Relaxed structures: Fm-3m Al(111) on P63/mmc Ti2InN(0001)

19 cells of Al(111) on 16 of Ti2InN(0001), with [5-3-2] along [11-20]; the film is strained by +0.0% and +0.0% in the plane and +0.1% along its normal. The learned potential PET-MAD placed the film on the substrate, for up to three pairs of terminations. DFT then relaxed up to 6 Å on each side of the interface, with the rest of the substrate held and the rest of the film rigid, and the same atoms of each slab alone.

The interface (Al114In32N32Ti64), relaxed in r2SCAN+rVV10:
242
Lattice="12.2598 0 0 -6.1299 10.6173 0 0 0 38.4" pbc="T T F"
In -0.008 1.757 6.501
In 3.057 1.757 6.501
In 6.122 1.757 6.501
In 9.187 1.757 6.501
In -1.541 4.412 6.501
In 1.524 4.412 6.501
In 4.589 4.412 6.501
In 7.654 4.412 6.501
In -3.073 7.066 6.501
In -0.008 7.066 6.501
In 3.057 7.066 6.501
In 6.122 7.066 6.501
In -4.606 9.72 6.501
In -1.541 9.72 6.501
In 1.524 9.72 6.501
In 4.589 9.72 6.501
Ti 1.529 0.88 8.956
Ti 4.594 0.88 8.956
Ti 7.659 0.88 8.956
Ti 10.724 0.88 8.956
Ti -0.004 3.534 8.956
Ti 3.062 3.534 8.956
Ti 6.126 3.534 8.956
Ti 9.191 3.534 8.956
Ti -1.536 6.189 8.956
Ti 1.529 6.189 8.956
Ti 4.594 6.189 8.956
Ti 7.659 6.189 8.956
Ti -3.068 8.843 8.956
Ti -0.004 8.843 8.956
Ti 3.061 8.843 8.956
Ti 6.126 8.843 8.956
N 1.528 2.651 10.066
N 4.593 2.651 10.066
N 7.658 2.651 10.066
N 10.723 2.651 10.066
N -0.004 5.306 10.066
N 3.061 5.306 10.066
N 6.126 5.306 10.066
N 9.191 5.306 10.066
N -1.537 7.96 10.066
N 1.528 7.96 10.066
N 4.593 7.96 10.066
N 7.658 7.96 10.066
N -3.069 10.614 10.066
N -0.004 10.614 10.066
N 3.061 10.614 10.066
N 6.126 10.614 10.066
Ti -0.003 1.766 11.168
Ti 3.062 1.766 11.168
Ti 6.127 1.766 11.168
Ti 9.192 1.766 11.168
Ti -1.536 4.42 11.168
Ti 1.529 4.42 11.168
Ti 4.594 4.42 11.168
Ti 7.659 4.42 11.168
Ti -3.068 7.074 11.168
Ti -0.003 7.074 11.168
Ti 3.062 7.074 11.168
Ti 6.127 7.074 11.168
Ti -4.601 9.729 11.168
Ti -1.536 9.729 11.168
Ti 1.529 9.729 11.168
Ti 4.594 9.729 11.168
In 1.532 0.885 13.524
In 4.597 0.885 13.524
In 7.662 0.885 13.524
In 10.727 0.885 13.524
In 0 3.539 13.524
In 3.065 3.539 13.524
In 6.13 3.539 13.524
In 9.195 3.539 13.524
In -1.533 6.193 13.524
In 1.533 6.193 13.524
In 4.597 6.193 13.524
In 7.662 6.193 13.524
In -3.065 8.848 13.524
In 0 8.848 13.524
In 3.065 8.848 13.524
In 6.13 8.848 13.524
Ti -0.002 1.782 15.91
Ti 3.059 1.765 15.891
Ti 6.127 1.765 15.911
Ti 9.208 1.767 15.909
Ti -1.542 4.416 15.907
Ti 1.537 4.42 15.896
Ti 4.601 4.434 15.909
Ti 7.668 4.431 15.897
Ti -3.053 7.079 15.891
Ti -0.004 7.088 15.908
Ti 3.075 7.076 15.907
Ti 6.121 7.074 15.912
Ti -4.589 9.735 15.91
Ti -1.531 9.732 15.919
Ti 1.532 9.744 15.892
Ti 4.593 9.734 15.895
N 0.019 0.007 16.974
N 6.11 0.024 17.027
N 9.204 0.011 17.024
N 7.655 2.642 16.97
N 1.515 2.67 17.025
N 4.608 2.663 16.997
N -0.012 5.328 16.969
N 3.072 5.304 17.016
N 6.13 5.325 17.026
N 9.19 5.297 17.023
N -1.506 7.969 17.028
N 1.531 7.953 16.992
N 4.584 7.957 17.027
N 7.648 7.976 16.991
N -3.079 10.594 17.019
N 10.725 2.654 17.055
Ti 3.08 3.507 18.14
Ti 6.176 3.559 18.142
Ti 1.52 6.154 18.136
Ti 7.686 6.243 18.141
Ti 3.019 8.858 18.138
Ti 6.083 8.892 18.141
Ti 1.542 0.904 18.183
Ti 4.496 0.929 18.156
Ti 7.655 0.89 18.18
Ti 10.799 0.851 18.162
Ti 9.129 3.487 18.166
Ti -0.03 3.631 18.162
Ti -1.547 6.195 18.173
Ti 4.583 6.183 18.221
Ti -3.064 8.758 18.157
Ti 0.079 8.904 18.16
Al 2.804 1.855 20.409
Al 7.468 2.428 20.443
Al 4.808 3.573 20.423
Al 2.297 4.627 20.426
Al 7.187 5.042 20.442
Al -0.109 5.725 20.435
Al -2.922 6.862 20.404
Al 2.168 7.417 20.42
Al 6.886 7.786 20.427
Al 4.359 9.096 20.426
Al 1.724 10.005 20.408
Al -5.757 10.61 20.443
Al 9.865 1.343 20.53
Al 0.154 2.62 20.536
Al -2.239 4.184 20.506
Al -3.104 9.822 20.539
Al 5.453 0.578 20.553
Al -0.73 8.411 20.581
Al 4.634 6.283 20.825
Al 2.042 0.308 22.794
Al 6.903 0.867 22.8
Al -0.549 1.394 22.805
Al 4.322 1.987 22.771
Al 9.138 2.562 22.796
Al 1.732 3.076 22.777
Al 6.566 3.665 22.788
Al -0.82 4.21 22.794
Al 3.968 4.746 22.849
Al 8.843 5.33 22.768
Al 1.411 5.891 22.785
Al -1.176 6.998 22.806
Al 3.639 7.6 22.847
Al -3.76 8.129 22.768
Al 1.077 8.669 22.776
Al 5.916 9.242 22.79
Al -1.502 9.81 22.821
Al 3.327 10.367 22.776
Al 6.284 6.449 22.852
Al 3.666 0.517 25.109
Al 8.506 1.076 25.109
Al 1.085 1.635 25.109
Al 5.925 2.193 25.109
Al -1.496 2.752 25.109
Al 3.344 3.311 25.109
Al 8.183 3.87 25.109
Al 0.763 4.428 25.109
Al 5.602 4.987 25.109
Al -1.818 5.546 25.109
Al 3.021 6.105 25.109
Al 7.861 6.664 25.109
Al 0.44 7.223 25.109
Al 5.28 7.781 25.109
Al -2.141 8.34 25.109
Al 2.698 8.899 25.109
Al -4.722 9.458 25.109
Al 0.117 10.017 25.109
Al 4.957 10.575 25.109
Al 0.44 0.144 27.409
Al 5.279 0.703 27.409
Al 10.119 1.262 27.409
Al 2.698 1.821 27.409
Al 7.538 2.38 27.409
Al 0.118 2.938 27.409
Al 4.957 3.497 27.409
Al 9.796 4.056 27.409
Al 2.376 4.615 27.409
Al 7.215 5.174 27.409
Al -0.205 5.732 27.409
Al 4.634 6.291 27.409
Al -2.786 6.85 27.409
Al 2.053 7.409 27.409
Al 6.893 7.968 27.409
Al -0.528 8.526 27.409
Al 4.312 9.085 27.409
Al -3.109 9.644 27.409
Al 1.731 10.203 27.409
Al 2.059 0.327 29.705
Al 6.898 0.886 29.705
Al -0.522 1.444 29.705
Al 4.317 2.003 29.705
Al 9.157 2.562 29.705
Al 1.736 3.121 29.705
Al 6.576 3.68 29.705
Al -0.845 4.239 29.705
Al 3.995 4.797 29.705
Al 8.834 5.356 29.705
Al 1.414 5.915 29.705
Al 6.253 6.474 29.705
Al -1.167 7.033 29.705
Al 3.672 7.591 29.705
Al -3.748 8.15 29.705
Al 1.091 8.709 29.705
Al 5.931 9.268 29.705
Al -1.49 9.827 29.705
Al 3.35 10.385 29.705
Al 3.675 0.509 32.024
Al 8.514 1.068 32.024
Al 1.094 1.627 32.024
Al 5.933 2.186 32.024
Al -1.487 2.744 32.024
Al 3.352 3.303 32.024
Al 8.192 3.862 32.024
Al 0.771 4.421 32.024
Al 5.611 4.98 32.024
Al -1.81 5.539 32.024
Al 3.03 6.097 32.024
Al 7.869 6.656 32.024
Al 0.449 7.215 32.024
Al 5.288 7.774 32.024
Al -2.132 8.332 32.024
Al 2.707 8.891 32.024
Al -4.713 9.45 32.024
Al 0.126 10.009 32.024
Al 4.965 10.568 32.024

The strained slab of Fm-3m Al(111) alone (Al114), relaxed in r2SCAN+rVV10:
114
Lattice="12.2598 0 0 -6.1299 10.6173 0 0 0 25.6" pbc="T T F"
Al 0.424 0.118 7.001
Al 5.263 0.677 7.001
Al 10.103 1.236 7.001
Al 2.682 1.794 7.001
Al 7.522 2.353 7.001
Al 0.101 2.912 7.001
Al 4.941 3.471 7.001
Al 9.78 4.029 7.001
Al 2.36 4.588 7.001
Al 7.199 5.147 7.001
Al -0.221 5.706 7.001
Al 4.618 6.265 7.001
Al -2.802 6.824 7.001
Al 2.037 7.382 7.001
Al 6.876 7.941 7.001
Al -0.544 8.5 7.001
Al 4.296 9.059 7.001
Al -3.125 9.618 7.001
Al 1.714 10.176 7.001
Al 2.049 0.308 9.351
Al 6.888 0.867 9.351
Al -0.532 1.426 9.351
Al 4.307 1.984 9.351
Al 9.146 2.543 9.351
Al 1.726 3.102 9.351
Al 6.565 3.661 9.351
Al -0.855 4.22 9.351
Al 3.984 4.779 9.351
Al 8.824 5.337 9.351
Al 1.403 5.896 9.351
Al 6.243 6.455 9.351
Al -1.178 7.014 9.351
Al 3.662 7.573 9.351
Al -3.759 8.131 9.351
Al 1.081 8.69 9.351
Al 5.92 9.249 9.351
Al -1.5 9.808 9.351
Al 3.339 10.367 9.351
Al 3.668 0.499 11.65
Al 8.507 1.058 11.65
Al 1.087 1.617 11.65
Al 5.926 2.175 11.65
Al -1.494 2.734 11.65
Al 3.345 3.293 11.65
Al 8.185 3.852 11.65
Al 0.764 4.411 11.65
Al 5.604 4.97 11.65
Al -1.817 5.528 11.65
Al 3.023 6.087 11.65
Al 7.862 6.646 11.65
Al 0.442 7.205 11.65
Al 5.281 7.764 11.65
Al -2.139 8.322 11.65
Al 2.7 8.881 11.65
Al -4.72 9.44 11.65
Al 0.119 9.999 11.65
Al 4.958 10.557 11.65
Al 0.442 0.127 13.95
Al 5.281 0.685 13.95
Al 10.12 1.244 13.95
Al 2.7 1.803 13.95
Al 7.54 2.362 13.95
Al 0.119 2.921 13.95
Al 4.958 3.479 13.95
Al 9.798 4.038 13.95
Al 2.377 4.597 13.95
Al 7.217 5.156 13.95
Al -0.204 5.715 13.95
Al 4.636 6.273 13.95
Al -2.784 6.832 13.95
Al 2.055 7.391 13.95
Al 6.894 7.95 13.95
Al -0.526 8.508 13.95
Al 4.313 9.067 13.95
Al -3.107 9.626 13.95
Al 1.732 10.185 13.95
Al 2.061 0.309 16.246
Al 6.9 0.868 16.246
Al -0.52 1.427 16.246
Al 4.319 1.985 16.246
Al 9.158 2.544 16.246
Al 1.738 3.103 16.246
Al 6.577 3.662 16.246
Al -0.843 4.221 16.246
Al 3.996 4.779 16.246
Al 8.836 5.338 16.246
Al 1.415 5.897 16.246
Al 6.255 6.456 16.246
Al -1.166 7.015 16.246
Al 3.674 7.574 16.246
Al -3.747 8.132 16.246
Al 1.093 8.691 16.246
Al 5.932 9.25 16.246
Al -1.488 9.809 16.246
Al 3.351 10.367 16.246
Al 3.676 0.491 18.564
Al 8.516 1.05 18.564
Al 1.096 1.609 18.564
Al 5.935 2.168 18.564
Al -1.486 2.727 18.564
Al 3.354 3.285 18.564
Al 8.193 3.844 18.564
Al 0.773 4.403 18.564
Al 5.612 4.962 18.564
Al -1.808 5.521 18.564
Al 3.031 6.079 18.564
Al 7.871 6.638 18.564
Al 0.45 7.197 18.564
Al 5.29 7.756 18.564
Al -2.131 8.315 18.564
Al 2.709 8.873 18.564
Al -4.712 9.432 18.564
Al 0.128 9.991 18.564
Al 4.967 10.55 18.564
